Relaxed structures from a DFT study of these cases:
- (cyclopentadienyl)tris(dimethylamido)hafnium adsorbed on a full inhibitor layer of aniline (bound by aniline → C6H6N* + ½ H2; 5.4 per nm²) on bare Cu(111)
- the reaction [C6H6N]* + HfCp(NMe2)3 → NMe2* + [C6H6N]Hf(C5H5)(NMe2)2 (HfCp(NMe2)3 = (cyclopentadienyl)tris(dimethylamido)hafnium) at a full inhibitor layer of aniline (bound by aniline → C6H6N* + ½ H2; 5.4 per nm²) on bare Cu(111)
- the reaction HfCp(NMe2)3 → C11H22HfN3* + H* (by C-H scission; HfCp(NMe2)3 = (cyclopentadienyl)tris(dimethylamido)hafnium) at a full inhibitor layer of aniline (bound by aniline → C6H6N* + ½ H2; 5.4 per nm²) on bare Cu(111)
- (cyclopentadienyl)tris(dimethylamido)hafnium adsorbed on a full inhibitor layer of aniline (bound by aniline → C6H6N* + ½ H2; 5.4 per nm²), less one molecule per cell, on bare Cu(111)
- the reaction HfCp(NMe2)3 → C11H22HfN3* + H* (by C-H scission; HfCp(NMe2)3 = (cyclopentadienyl)tris(dimethylamido)hafnium) at a full inhibitor layer of aniline (bound by aniline → C6H6N* + ½ H2; 5.4 per nm²), less one molecule per cell, on bare Cu(111)
- the reaction [C6H6N]* + HfCp(NMe2)3 → NMe2* + [C6H6N]Hf(C5H5)(NMe2)2 (HfCp(NMe2)3 = (cyclopentadienyl)tris(dimethylamido)hafnium) at a full inhibitor layer of aniline (bound by aniline → C6H6N* + ½ H2; 5.4 per nm²), less one molecule per cell, on bare Cu(111)

They can include metastable forms and reference structures, such as a clean host or a free molecule. Learned potentials proposed many of the starting structures, and made any amorphous part.

A slab (C53Cu108H65HfN10), relaxed in r2SCAN+rVV10 with the first 54 atoms held:
237
Lattice="13.0813 0 0 -6.5407 11.3288 0 0 0 32.5" pbc="T T F"
Cu 2.907 0 6
Cu 7.267 0 6
Cu 11.628 0 6
Cu 0.727 1.259 6
Cu 5.087 1.259 6
Cu 9.448 1.259 6
Cu -1.454 2.518 6
Cu 2.907 2.518 6
Cu 7.267 2.518 6
Cu 0.727 3.776 6
Cu 5.087 3.776 6
Cu 9.448 3.776 6
Cu -1.454 5.035 6
Cu 2.907 5.035 6
Cu 7.267 5.035 6
Cu -3.634 6.294 6
Cu 0.727 6.294 6
Cu 5.087 6.294 6
Cu -1.454 7.553 6
Cu 2.907 7.553 6
Cu 7.267 7.553 6
Cu -3.634 8.811 6
Cu 0.727 8.811 6
Cu 5.087 8.811 6
Cu -5.814 10.07 6
Cu -1.453 10.07 6
Cu 2.907 10.07 6
Cu 1.454 0 8.056
Cu 5.814 0 8.056
Cu 10.174 0 8.056
Cu -0.727 1.259 8.056
Cu 3.634 1.259 8.056
Cu 7.994 1.259 8.056
Cu 1.454 2.518 8.056
Cu 5.814 2.518 8.056
Cu 10.174 2.518 8.056
Cu -0.727 3.776 8.056
Cu 3.634 3.776 8.056
Cu 7.994 3.776 8.056
Cu -2.907 5.035 8.056
Cu 1.454 5.035 8.056
Cu 5.814 5.035 8.056
Cu -0.727 6.294 8.056
Cu 3.634 6.294 8.056
Cu 7.994 6.294 8.056
Cu -2.907 7.553 8.056
Cu 1.454 7.553 8.056
Cu 5.814 7.553 8.056
Cu -5.087 8.811 8.056
Cu -0.727 8.811 8.056
Cu 3.634 8.811 8.056
Cu -2.907 10.07 8.056
Cu 1.454 10.07 8.056
Cu 5.814 10.07 8.056
Cu 6.538 1.207 10.1
Cu 10.895 1.228 10.069
Cu 2.173 1.278 10.122
Cu -0.003 2.482 10.103
Cu 4.351 2.498 10.087
Cu 8.712 2.515 10.062
Cu 2.173 3.775 10.107
Cu 6.49 3.753 10.097
Cu 10.904 3.761 10.069
Cu 4.316 5.001 10.133
Cu 8.731 5.038 10.089
Cu 0.008 5.057 10.087
Cu -2.21 6.291 10.107
Cu 2.186 6.312 10.133
Cu 6.551 6.282 10.087
Cu 4.357 7.537 10.088
Cu -2.182 8.798 10.081
Cu 2.173 8.795 10.107
Cu -0.026 10.049 10.15
Cu 4.388 10.027 10.088
Cu -4.36 10.058 10.114
Cu -6.522 11.317 10.101
Cu -2.225 11.306 10.128
Cu 2.151 11.321 10.07
Cu -4.357 7.563 10.154
Cu 0.03 7.556 10.159
Cu 6.529 8.744 10.17
Cu 7.259 4.942 12.045
Cu 5.107 6.228 12.045
Cu 2.944 10.138 12.008
Cu 5.103 1.213 12.07
Cu 9.453 1.271 12.078
Cu 7.284 2.472 12.06
Cu 11.596 2.488 12.101
Cu 0.67 3.738 12.059
Cu 9.465 3.737 12.092
Cu -1.477 5.002 12.072
Cu -1.428 7.512 12.077
Cu 7.231 10.001 12.084
Cu 5.084 11.321 12.089
Cu 7.272 0.001 12.249
Cu 2.795 0.091 12.175
Cu 0.665 1.267 12.249
Cu 2.953 2.583 12.154
Cu 5.11 3.738 12.244
Cu 2.794 5.1 12.184
Cu -3.603 6.266 12.226
Cu 0.691 6.314 12.249
Cu 2.993 7.606 12.169
Cu -3.591 8.829 12.176
Cu 0.793 8.829 12.248
Cu -1.499 10.049 12.165
Cu 7.294 7.42 12.279
Cu 5.135 8.767 12.281
N 1.794 0.766 13.849
N 3.975 3.275 13.818
N 3.99 8.219 13.846
N -2.613 9.618 13.799
H 8.226 4.114 13.855
N 1.678 5.794 13.886
N 8.482 6.818 13.879
N 0.756 10.157 13.855
H -0.404 4.052 13.999
H 5.336 5.831 14.045
H -5.443 9.5 14.007
H -3.062 10.505 14.033
H 9.501 0.381 14.141
H 3.381 4.051 14.112
H 2.209 1.626 14.202
H 6.223 1.805 14.229
H 2.289 6.54 14.211
H -4.309 7.725 14.238
H 3.539 9.072 14.172
H -0.171 9.874 14.169
H -1.515 7.17 14.258
C 8.39 4.557 14.846
C 1.194 0.114 14.939
C -5.688 10.09 14.896
C 4.388 2.636 15.004
C 0.04 4.305 14.967
C 1.105 5.213 15.026
C 8.482 5.946 14.978
C 5.032 6.29 14.992
C 4.361 7.516 15.006
C -2.267 9.047 15.034
C 1.506 10.377 15.02
C 5.573 1.9 15.101
C 2.62 11.228 15.059
C -1.701 7.773 15.152
H 8.468 2.633 15.77
C 8.514 3.704 15.931
H 6.627 8.384 15.929
H -1.354 3.079 16.023
C 6.851 9.44 15.994
C 0.954 0.802 16.137
H 2.726 3.403 16.122
C -0.511 3.756 16.115
H 5.9 4.694 16.122
H -2.94 10.768 16.148
H 10.663 0.854 16.247
H 1.193 1.853 16.196
C 3.626 2.804 16.17
C 5.366 5.635 16.17
H 0.252 9.113 16.227
C -2.513 9.772 16.215
C 1.089 9.798 16.232
C 9.8 0.198 16.257
C 5.982 1.376 16.319
C 1.59 5.553 16.301
C 8.642 6.452 16.277
C 4.054 8.065 16.258
H 3.573 9.029 16.297
H 6.923 0.851 16.381
H 2.407 6.259 16.384
C -1.418 7.235 16.397
H 8.723 7.523 16.424
H -1.025 6.232 16.461
C 0.412 0.155 17.237
C 8.701 4.22 17.209
C 6.629 10.133 17.179
C 4.03 2.269 17.382
C -0.002 4.081 17.369
C 1.053 4.987 17.447
C 8.746 5.603 17.364
C 5.037 6.187 17.404
C 4.383 7.413 17.435
C 1.706 10.125 17.428
C 5.215 1.548 17.466
C -2.212 9.235 17.456
C 2.792 10.999 17.456
C -1.664 7.96 17.558
H 6.208 9.621 18.035
H 0.24 0.722 18.147
H 8.816 3.564 18.065
H 3.418 2.433 18.262
H -0.429 3.65 18.266
H 5.295 5.669 18.32
H 8.896 6.037 18.346
H 1.336 9.678 18.344
H -2.411 9.824 18.345
H 5.548 1.128 18.408
H 1.465 5.266 18.411
H 4.123 7.874 18.382
H 3.282 11.248 18.388
H -1.439 7.526 18.526
H 10.75 2.329 18.885
H 6.62 3.537 18.971
H -2.449 4.809 19.277
H 7.607 0.927 19.753
C 10.696 2.246 19.984
C 6.464 3.809 20.005
H 10.289 1.266 20.235
H 7.496 5.779 20.159
C -2.584 4.591 20.346
H 11.732 2.287 20.359
H 1.862 10.826 20.409
C 7.676 0.29 20.641
N 9.887 3.294 20.568
C 6.929 4.992 20.635
H 5.278 2.102 20.802
H -1.588 4.643 20.816
H 9.893 5.392 20.782
H 0.157 11.129 20.781
C 5.748 3.06 20.966
Hf 8.198 3.072 21.706
N 8.087 1.045 21.804
C 6.5 4.969 21.982
C 5.774 3.772 22.187
H 6.708 5.723 22.726
H 2.454 10.73 22.766
C 8.249 0.187 22.957
H 10.864 3.167 22.996
H 5.319 3.45 23.112
H 0.768 11.007 23.223
N 8.873 3.545 23.575
H 8.577 0.768 23.819
C 10.295 3.467 23.877
H -2.397 4.437 24.224
H 7.076 4.008 24.571
H 10.493 2.737 24.676
C 8.149 3.973 24.753
H 8.472 4.971 25.089
H 8.321 3.285 25.594

A slab (C53Cu108H65HfN10), relaxed in r2SCAN+rVV10 with the first 54 atoms held:
237
Lattice="13.0813 0 0 -6.5407 11.3288 0 0 0 32.5" pbc="T T F"
Cu 2.907 0 6
Cu 7.267 0 6
Cu 11.628 0 6
Cu 0.727 1.259 6
Cu 5.087 1.259 6
Cu 9.448 1.259 6
Cu -1.454 2.518 6
Cu 2.907 2.518 6
Cu 7.267 2.518 6
Cu 0.727 3.776 6
Cu 5.087 3.776 6
Cu 9.448 3.776 6
Cu -1.454 5.035 6
Cu 2.907 5.035 6
Cu 7.267 5.035 6
Cu -3.634 6.294 6
Cu 0.727 6.294 6
Cu 5.087 6.294 6
Cu -1.454 7.553 6
Cu 2.907 7.553 6
Cu 7.267 7.553 6
Cu -3.634 8.811 6
Cu 0.727 8.811 6
Cu 5.087 8.811 6
Cu -5.814 10.07 6
Cu -1.453 10.07 6
Cu 2.907 10.07 6
Cu 1.454 0 8.056
Cu 5.814 0 8.056
Cu 10.174 0 8.056
Cu -0.727 1.259 8.056
Cu 3.634 1.259 8.056
Cu 7.994 1.259 8.056
Cu 1.454 2.518 8.056
Cu 5.814 2.518 8.056
Cu 10.174 2.518 8.056
Cu -0.727 3.776 8.056
Cu 3.634 3.776 8.056
Cu 7.994 3.776 8.056
Cu -2.907 5.035 8.056
Cu 1.454 5.035 8.056
Cu 5.814 5.035 8.056
Cu -0.727 6.294 8.056
Cu 3.634 6.294 8.056
Cu 7.994 6.294 8.056
Cu -2.907 7.553 8.056
Cu 1.454 7.553 8.056
Cu 5.814 7.553 8.056
Cu -5.087 8.811 8.056
Cu -0.727 8.811 8.056
Cu 3.634 8.811 8.056
Cu -2.907 10.07 8.056
Cu 1.454 10.07 8.056
Cu 5.814 10.07 8.056
Cu 6.535 1.202 10.096
Cu 10.891 1.222 10.068
Cu 2.169 1.273 10.12
Cu -0.009 2.476 10.101
Cu 4.347 2.493 10.084
Cu 8.71 2.509 10.062
Cu 6.487 3.748 10.096
Cu 2.168 3.77 10.105
Cu 10.9 3.754 10.068
Cu 4.312 4.995 10.129
Cu 8.727 5.03 10.088
Cu 0.005 5.052 10.086
Cu -2.214 6.283 10.103
Cu 2.183 6.307 10.13
Cu 6.549 6.274 10.088
Cu 4.354 7.531 10.088
Cu -2.186 8.792 10.078
Cu 2.17 8.79 10.105
Cu -0.029 10.044 10.146
Cu 4.384 10.02 10.09
Cu -4.363 10.053 10.113
Cu -6.526 11.312 10.099
Cu -2.23 11.3 10.123
Cu 2.148 11.316 10.07
Cu -4.359 7.557 10.151
Cu 0.027 7.551 10.154
Cu 6.526 8.737 10.162
Cu 7.256 4.932 12.047
Cu 5.102 6.219 12.042
Cu 2.937 10.131 12.009
Cu 5.097 1.206 12.062
Cu 9.448 1.265 12.08
Cu 7.279 2.463 12.059
Cu 11.589 2.484 12.102
Cu 0.664 3.732 12.056
Cu 9.458 3.73 12.091
Cu -1.483 4.997 12.068
Cu -1.434 7.504 12.069
Cu 7.224 9.992 12.075
Cu 5.079 11.315 12.088
Cu 2.786 0.087 12.175
Cu 0.659 1.263 12.245
Cu 2.948 2.578 12.152
Cu 5.107 3.73 12.238
Cu 2.788 5.093 12.18
Cu -3.608 6.259 12.226
Cu 0.687 6.308 12.247
Cu 2.985 7.599 12.168
Cu -3.597 8.823 12.173
Cu 0.785 8.823 12.244
Cu -1.506 10.043 12.161
Cu 0.724 11.323 12.247
Cu 7.289 7.412 12.276
Cu 5.128 8.759 12.277
N 1.782 0.765 13.848
N 3.975 3.271 13.812
N 3.982 8.217 13.842
N -2.623 9.617 13.796
H 8.229 4.102 13.869
N 1.657 5.784 13.889
N 8.478 6.807 13.878
N 0.747 10.153 13.854
H -0.467 4.092 13.983
H 5.33 5.831 14.031
H -5.432 9.499 13.993
H -3.071 10.505 14.027
H 9.486 0.388 14.133
H 3.382 4.048 14.108
H 2.193 1.623 14.205
H 6.244 1.84 14.239
H 2.274 6.522 14.221
H -4.308 7.714 14.232
H 3.533 9.072 14.169
H -0.179 9.866 14.169
H -1.52 7.172 14.256
C 1.17 0.111 14.929
C 8.384 4.551 14.859
C -5.7 10.083 14.88
C 4.381 2.623 14.994
C -0.011 4.318 14.953
C 1.076 5.198 15.021
C 8.476 5.941 14.982
C 5.017 6.282 14.98
C 4.346 7.508 15
C -2.277 9.048 15.031
C 1.496 10.379 15.017
C 5.577 1.907 15.1
C -1.706 7.776 15.15
C 2.608 11.233 15.053
H 8.458 2.634 15.798
H 6.615 8.369 15.9
H -1.434 3.111 15.994
C 8.505 3.706 15.951
C 6.828 9.427 15.968
C 0.9 0.797 16.121
C 3.597 2.759 16.149
H 2.688 3.345 16.095
C -0.574 3.764 16.094
H 5.88 4.679 16.102
H -2.952 10.769 16.143
C 9.79 0.207 16.248
H 10.651 0.866 16.235
H 1.124 1.851 16.183
C 5.345 5.619 16.155
H 0.248 9.115 16.23
C -2.523 9.774 16.211
C 1.083 9.802 16.231
C 5.973 1.369 16.317
C 1.575 5.504 16.3
C 8.637 6.455 16.277
C 4.031 8.048 16.254
H 3.551 9.012 16.297
H 6.923 0.859 16.386
H 2.411 6.185 16.391
C -1.419 7.24 16.395
H 8.718 7.527 16.418
H -1.023 6.239 16.46
C 6.58 10.118 17.149
C 0.349 0.144 17.212
C 8.694 4.23 17.225
C 3.987 2.207 17.359
C -0.054 4.06 17.352
C 1.024 4.937 17.439
C 8.745 5.613 17.37
C 5.007 6.16 17.392
C 4.355 7.387 17.428
C 1.702 10.133 17.425
C 2.786 11.01 17.45
C 5.182 1.504 17.451
C -2.216 9.24 17.453
C -1.663 7.967 17.556
H 6.149 9.603 17.998
H 0.154 0.708 18.12
H 8.807 3.577 18.085
H 3.356 2.344 18.231
H -0.493 3.629 18.244
H 5.258 5.635 18.304
H 8.904 6.056 18.347
H 1.335 9.687 18.343
H -2.413 9.829 18.342
H 5.502 1.069 18.391
H 1.446 5.192 18.406
H 4.089 7.841 18.378
H 3.277 11.263 18.381
H -1.434 7.536 18.524
H 6.546 3.399 18.934
H 10.73 2.343 18.96
H -2.501 4.82 19.365
H 7.584 0.901 19.714
C 6.38 3.727 19.95
H 7.433 5.689 20.002
C 10.636 2.25 20.056
H 10.224 1.266 20.282
C 10.415 4.59 20.428
H 1.833 10.811 20.4
H 11.658 2.29 20.468
C 6.852 4.939 20.517
C 7.625 0.264 20.604
N 9.804 3.29 20.618
H 0.109 11.087 20.703
H 5.161 2.082 20.826
C 5.641 3.043 20.942
H -1.686 4.643 20.927
H 9.792 5.385 20.851
Hf 8.07 3.053 21.69
N 7.976 1.023 21.783
C 6.408 4.997 21.856
C 5.663 3.822 22.122
H 6.613 5.792 22.557
H 2.317 10.732 22.809
C 8.083 0.173 22.948
H 10.567 2.833 23.107
H 5.196 3.558 23.059
H 0.598 10.975 23.157
N 8.639 3.539 23.59
H 8.343 0.764 23.827
C 10.023 3.265 23.949
H 10.546 4.183 24.257
H 6.907 4.326 24.486
C 7.951 4.125 24.718
H 10.083 2.559 24.792
H 8.421 5.07 25.031
H 7.976 3.454 25.59

A slab (C42Cu108H42N7), relaxed in r2SCAN+rVV10 with the first 54 atoms held:
199
Lattice="13.0813 0 0 -6.5407 11.3288 0 0 0 27.5" pbc="T T F"
Cu 2.907 0 6
Cu 7.267 0 6
Cu 11.628 0 6
Cu 0.727 1.259 6
Cu 5.087 1.259 6
Cu 9.448 1.259 6
Cu -1.454 2.518 6
Cu 2.907 2.518 6
Cu 7.267 2.518 6
Cu 0.727 3.776 6
Cu 5.087 3.776 6
Cu 9.448 3.776 6
Cu -1.454 5.035 6
Cu 2.907 5.035 6
Cu 7.267 5.035 6
Cu -3.634 6.294 6
Cu 0.727 6.294 6
Cu 5.087 6.294 6
Cu -1.454 7.553 6
Cu 2.907 7.553 6
Cu 7.267 7.553 6
Cu -3.634 8.811 6
Cu 0.727 8.811 6
Cu 5.087 8.811 6
Cu -5.814 10.07 6
Cu -1.453 10.07 6
Cu 2.907 10.07 6
Cu 1.454 0 8.055
Cu 5.814 0 8.055
Cu 10.174 0 8.055
Cu -0.727 1.259 8.055
Cu 3.634 1.259 8.055
Cu 7.994 1.259 8.055
Cu 1.454 2.518 8.055
Cu 5.814 2.518 8.055
Cu 10.174 2.518 8.055
Cu -0.727 3.776 8.055
Cu 3.634 3.776 8.055
Cu 7.994 3.776 8.055
Cu -2.907 5.035 8.055
Cu 1.454 5.035 8.055
Cu 5.814 5.035 8.055
Cu -0.727 6.294 8.055
Cu 3.634 6.294 8.055
Cu 7.994 6.294 8.055
Cu -2.907 7.553 8.055
Cu 1.454 7.553 8.055
Cu 5.814 7.553 8.055
Cu -5.087 8.811 8.055
Cu -0.727 8.811 8.055
Cu 3.634 8.811 8.055
Cu -2.907 10.07 8.055
Cu 1.454 10.07 8.055
Cu 5.814 10.07 8.055
Cu 8.704 0 10.039
Cu 6.519 1.234 10.059
Cu 10.899 1.232 10.072
Cu 2.182 1.271 10.14
Cu 0.003 2.472 10.11
Cu 4.344 2.498 10.089
Cu 8.712 2.519 10.062
Cu 2.177 3.778 10.11
Cu 6.487 3.754 10.096
Cu 10.906 3.753 10.069
Cu 0.004 5.05 10.088
Cu 4.32 5.005 10.135
Cu 8.732 5.033 10.092
Cu -2.215 6.283 10.111
Cu 2.187 6.32 10.133
Cu 6.551 6.286 10.085
Cu 0.023 7.545 10.15
Cu 4.355 7.543 10.088
Cu -2.179 8.795 10.103
Cu 2.16 8.801 10.113
Cu 4.39 10.031 10.079
Cu -4.348 10.054 10.114
Cu -6.52 11.316 10.098
Cu -4.351 7.559 10.172
Cu 6.539 8.748 10.159
Cu -0.033 10.032 10.161
Cu -2.215 11.282 10.156
Cu 7.252 4.95 12.034
Cu 2.913 10.178 11.988
Cu 7.272 0.029 12.081
Cu 11.626 0.003 12.089
Cu 5.119 1.207 12.063
Cu 9.461 1.284 12.088
Cu 7.285 2.476 12.062
Cu 11.606 2.489 12.119
Cu 0.676 3.728 12.057
Cu 9.463 3.733 12.101
Cu -1.482 4.982 12.084
Cu 5.107 6.244 12.054
Cu -1.437 7.478 12.07
Cu 7.264 10.01 12.07
Cu 2.837 0.072 12.199
Cu 2.959 2.594 12.166
Cu 5.108 3.74 12.246
Cu 2.825 5.133 12.184
Cu 0.686 6.265 12.222
Cu 3.013 7.657 12.176
Cu -3.568 8.827 12.195
Cu 5.159 8.803 12.233
Cu 0.677 1.236 12.27
Cu 9.447 6.237 12.258
Cu 7.285 7.437 12.289
Cu 0.783 8.866 12.268
Cu -1.422 10.022 12.315
N 3.941 3.308 13.827
H 7.449 4.184 13.846
N 1.799 5.847 13.838
N 4.017 8.468 13.807
N 1.812 0.747 13.857
N 8.355 6.769 13.892
N -2.624 9.457 13.87
H 2.092 11.263 13.892
H 3.52 9.328 14.039
H 5.342 0.981 14.095
H 0.295 3.593 14.089
H 3.463 4.162 14.113
H 2.267 6.708 14.121
H -1.659 6.915 14.069
H 7.228 9.6 14.075
H 2.25 1.615 14.159
N 0.835 8.905 14.163
H -3.058 10.326 14.178
H 5.218 6.072 14.259
H -4.365 7.64 14.276
H 0.347 8.106 14.558
C 7.775 4.561 14.824
C 1.897 10.958 14.927
C 1.433 0.071 15.03
C 5.046 1.468 15.031
C 4.337 2.67 15.013
C 0.581 4.073 15.031
C 1.345 5.246 15.02
C 8.208 5.882 14.971
C -1.797 7.44 15.022
C 4.356 7.897 15.041
C -2.305 8.745 15.038
C -5.664 10.118 15.022
C 4.961 6.643 15.156
C 1.218 9.746 15.165
H 9.433 1.351 15.711
H 7.347 2.673 15.729
C 7.704 3.682 15.893
C 8.895 0.44 15.956
H -1.174 5.73 16.136
C 5.426 0.875 16.223
H -0.46 2.605 16.183
C 4 3.241 16.25
C 0.138 3.509 16.218
C -1.522 6.752 16.193
H 6.724 8.447 16.155
C 4.087 8.608 16.223
C 7.119 9.452 16.2
H 3.685 9.609 16.156
H -0.561 11.276 16.198
C 1.659 0.67 16.278
H 2.106 1.654 16.317
H 3.432 4.161 16.268
C 1.656 5.83 16.261
C 8.521 6.3 16.272
H 2.25 6.739 16.285
C -2.537 9.326 16.295
H -2.958 10.322 16.346
C 5.268 6.118 16.402
H 8.834 7.324 16.435
H 5.756 5.157 16.464
C 0.987 9.416 16.524
H 0.461 8.496 16.752
C 8.059 4.105 17.17
C 8.664 0.089 17.282
C 8.457 5.425 17.345
C 5.106 1.462 17.442
C 4.389 2.653 17.443
C 0.467 4.089 17.44
C 1.228 5.254 17.447
C -1.726 7.356 17.43
C -5.747 10.065 17.43
C 1.332 0.016 17.457
C 4.366 8.065 17.465
C -2.244 8.645 17.467
C 1.427 10.236 17.546
C 4.959 6.813 17.567
H 7.997 3.42 18.008
H 9.017 0.72 18.089
H 8.725 5.79 18.331
H -1.509 6.811 18.341
H 7.092 9.54 18.347
H 1.521 0.515 18.402
H 5.415 0.993 18.368
H 4.121 3.136 18.377
H 0.128 3.641 18.367
H 1.493 5.73 18.385
H 4.138 8.646 18.353
H -2.435 9.134 18.417
H 5.202 6.385 18.532
H 1.231 9.943 18.573

A slab (C53Cu108H65HfN10), relaxed in r2SCAN+rVV10 with the first 54 atoms held:
237
Lattice="13.0813 0 0 -6.5407 11.3288 0 0 0 32.5" pbc="T T F"
Cu 2.907 0 6
Cu 7.267 0 6
Cu 11.628 0 6
Cu 0.727 1.259 6
Cu 5.087 1.259 6
Cu 9.448 1.259 6
Cu -1.454 2.518 6
Cu 2.907 2.518 6
Cu 7.267 2.518 6
Cu 0.727 3.776 6
Cu 5.087 3.776 6
Cu 9.448 3.776 6
Cu -1.454 5.035 6
Cu 2.907 5.035 6
Cu 7.267 5.035 6
Cu -3.634 6.294 6
Cu 0.727 6.294 6
Cu 5.087 6.294 6
Cu -1.454 7.553 6
Cu 2.907 7.553 6
Cu 7.267 7.553 6
Cu -3.634 8.811 6
Cu 0.727 8.811 6
Cu 5.087 8.811 6
Cu -5.814 10.07 6
Cu -1.453 10.07 6
Cu 2.907 10.07 6
Cu 1.454 0 8.056
Cu 5.814 0 8.056
Cu 10.174 0 8.056
Cu -0.727 1.259 8.056
Cu 3.634 1.259 8.056
Cu 7.994 1.259 8.056
Cu 1.454 2.518 8.056
Cu 5.814 2.518 8.056
Cu 10.174 2.518 8.056
Cu -0.727 3.776 8.056
Cu 3.634 3.776 8.056
Cu 7.994 3.776 8.056
Cu -2.907 5.035 8.056
Cu 1.454 5.035 8.056
Cu 5.814 5.035 8.056
Cu -0.727 6.294 8.056
Cu 3.634 6.294 8.056
Cu 7.994 6.294 8.056
Cu -2.907 7.553 8.056
Cu 1.454 7.553 8.056
Cu 5.814 7.553 8.056
Cu -5.087 8.811 8.056
Cu -0.727 8.811 8.056
Cu 3.634 8.811 8.056
Cu -2.907 10.07 8.056
Cu 1.454 10.07 8.056
Cu 5.814 10.07 8.056
Cu 8.708 0.013 10.042
Cu 10.899 1.234 10.048
Cu 6.517 1.24 10.054
Cu 2.18 1.273 10.149
Cu -0.008 2.462 10.13
Cu 4.342 2.501 10.09
Cu 8.722 2.512 10.072
Cu 10.91 3.735 10.082
Cu 2.179 3.781 10.11
Cu 6.488 3.758 10.097
Cu 0.001 5.049 10.085
Cu 4.321 5.007 10.133
Cu 8.729 5.032 10.092
Cu -2.223 6.276 10.11
Cu 2.185 6.321 10.128
Cu 6.554 6.287 10.089
Cu 0.017 7.541 10.142
Cu 4.357 7.544 10.08
Cu -2.182 8.793 10.1
Cu 2.152 8.797 10.098
Cu 4.393 10.044 10.083
Cu -4.343 10.055 10.114
Cu -6.527 11.318 10.113
Cu -4.351 7.554 10.183
Cu 6.542 8.747 10.154
Cu -0.036 10.029 10.154
Cu -2.216 11.283 10.158
Cu 7.251 4.95 12.046
Cu 2.882 10.161 11.963
Cu 7.259 0.029 12.062
Cu 11.624 0.01 12.126
Cu 5.115 1.209 12.061
Cu 9.467 1.283 12.122
Cu 7.286 2.479 12.062
Cu 0.676 3.729 12.051
Cu 9.452 3.746 12.095
Cu -1.481 4.972 12.087
Cu 5.116 6.252 12.051
Cu -1.448 7.468 12.058
Cu 7.278 10.008 12.062
Cu 2.845 0.067 12.213
Cu 11.607 2.488 12.189
Cu 2.962 2.608 12.171
Cu 5.118 3.743 12.248
Cu 2.836 5.156 12.176
Cu 0.681 6.251 12.212
Cu 3.023 7.675 12.153
Cu -3.573 8.815 12.201
Cu 5.172 8.806 12.211
Cu 0.711 1.231 12.29
Cu 9.439 6.219 12.283
Cu 7.292 7.439 12.306
Cu 0.758 8.843 12.261
Cu -1.438 10.018 12.301
H 10.893 1.224 13.137
N 3.946 3.328 13.841
N 1.846 5.936 13.833
N 3.999 8.589 13.793
H 1.827 11.262 13.828
N 1.808 0.739 13.924
N 8.36 6.746 13.942
N -2.61 9.388 13.896
H 7.389 4.193 13.964
H 3.525 9.475 13.972
H 5.214 0.938 14.128
H 0.627 3.55 14.133
H 3.496 4.2 14.113
H -1.626 6.842 14.09
H 2.247 6.84 14.081
H 7.014 9.704 14.107
H 2.283 1.589 14.221
N 0.804 8.825 14.176
H -3.037 10.258 14.208
H -4.332 7.617 14.298
H 5.142 6.206 14.355
H 0.376 7.996 14.572
C 7.628 4.616 14.944
C 1.647 10.981 14.871
C 4.316 2.694 15.029
C 1.486 5.326 15.027
C 8.135 5.92 15.045
C -1.779 7.363 15.041
C 4.294 8.069 15.049
C 1.461 0.043 15.081
C 4.954 1.45 15.06
C 0.88 4.064 15.064
C -2.289 8.67 15.052
C -5.735 10.133 15.058
C 4.875 6.808 15.226
C 1.092 9.714 15.15
H 8.934 1.515 15.567
C 8.541 0.546 15.859
H 6.971 2.84 15.932
H 11.36 0.876 15.974
H 10.798 2.933 15.985
C 7.39 3.83 16.06
H 6.678 8.425 16.145
H 3.562 9.802 16.087
H 0.181 2.445 16.242
H -1.096 5.678 16.15
C -1.493 6.684 16.215
C 3.997 8.818 16.202
C 7.133 9.403 16.215
H -0.758 11.216 16.239
C 1.817 0.548 16.349
C 5.291 0.848 16.258
C 4.028 3.3 16.263
C 0.611 3.436 16.263
H 3.528 4.258 16.271
C 1.749 5.954 16.26
C 8.425 6.379 16.344
H 2.208 6.936 16.265
C -2.52 9.247 16.311
H 2.338 1.494 16.409
H -2.938 10.241 16.356
C 5.137 6.325 16.496
H -4.251 7.374 16.468
C 0.886 9.419 16.527
H 5.596 5.355 16.602
H 0.444 8.467 16.792
C 11.357 0.813 17.063
C 10.716 3.064 17.067
C 8.355 0.222 17.202
H 9.685 3.322 17.318
C 7.659 4.315 17.337
H -1.715 3.884 17.362
C 5.004 1.46 17.474
C 4.372 2.698 17.463
C 0.917 4.043 17.478
C 1.472 5.319 17.461
C 8.19 5.597 17.462
C -1.706 7.287 17.452
C 4.242 8.316 17.469
C -2.231 8.572 17.485
C -5.563 9.902 17.456
C 1.238 10.316 17.514
C -4.973 11.161 17.511
H 5.067 11.188 17.506
C 4.819 7.063 17.632
N 11.095 1.841 17.782
H 8.581 0.951 17.969
H 7.445 3.701 18.204
H 3.975 8.916 18.333
H 7.394 9.291 18.343
H 5.266 0.966 18.404
H 4.133 3.21 18.391
H 0.739 3.512 18.409
H 1.719 5.829 18.388
H 8.419 6.008 18.442
H -1.47 6.765 18.369
H -2.425 9.066 18.433
H 1.897 0.252 18.458
H 5.028 6.664 18.618
H 1.044 10.05 18.551
H 5.871 10.564 19.202
H -2.361 4.509 19.338
H -0.693 5.073 19.268
H 7.076 1.993 19.7
C -1.458 4.675 19.942
H 8.154 0.645 20.032
Hf 10.894 1.941 20.032
H 3.313 10.328 19.998
C 5.437 10.995 20.09
H 7.788 4.296 20.338
C 7.863 1.637 20.378
N 8.99 2.558 20.399
C 4.094 10.861 20.523
N -0.996 3.451 20.588
H -1.71 5.446 20.683
H 0.994 4.109 20.765
C 12.669 0.442 21.042
H 0.625 0.732 20.977
C 8.552 3.823 20.968
H 9.377 4.522 21.083
H 7.422 1.534 21.38
C 0.178 3.718 21.387
C 10.499 0.224 21.75
H 0.53 2.815 21.882
H 8.105 3.664 21.96
C 11.755 0.798 22.064
H -0.036 4.473 22.156
H 9.595 0.319 22.332
H 11.969 1.408 22.929
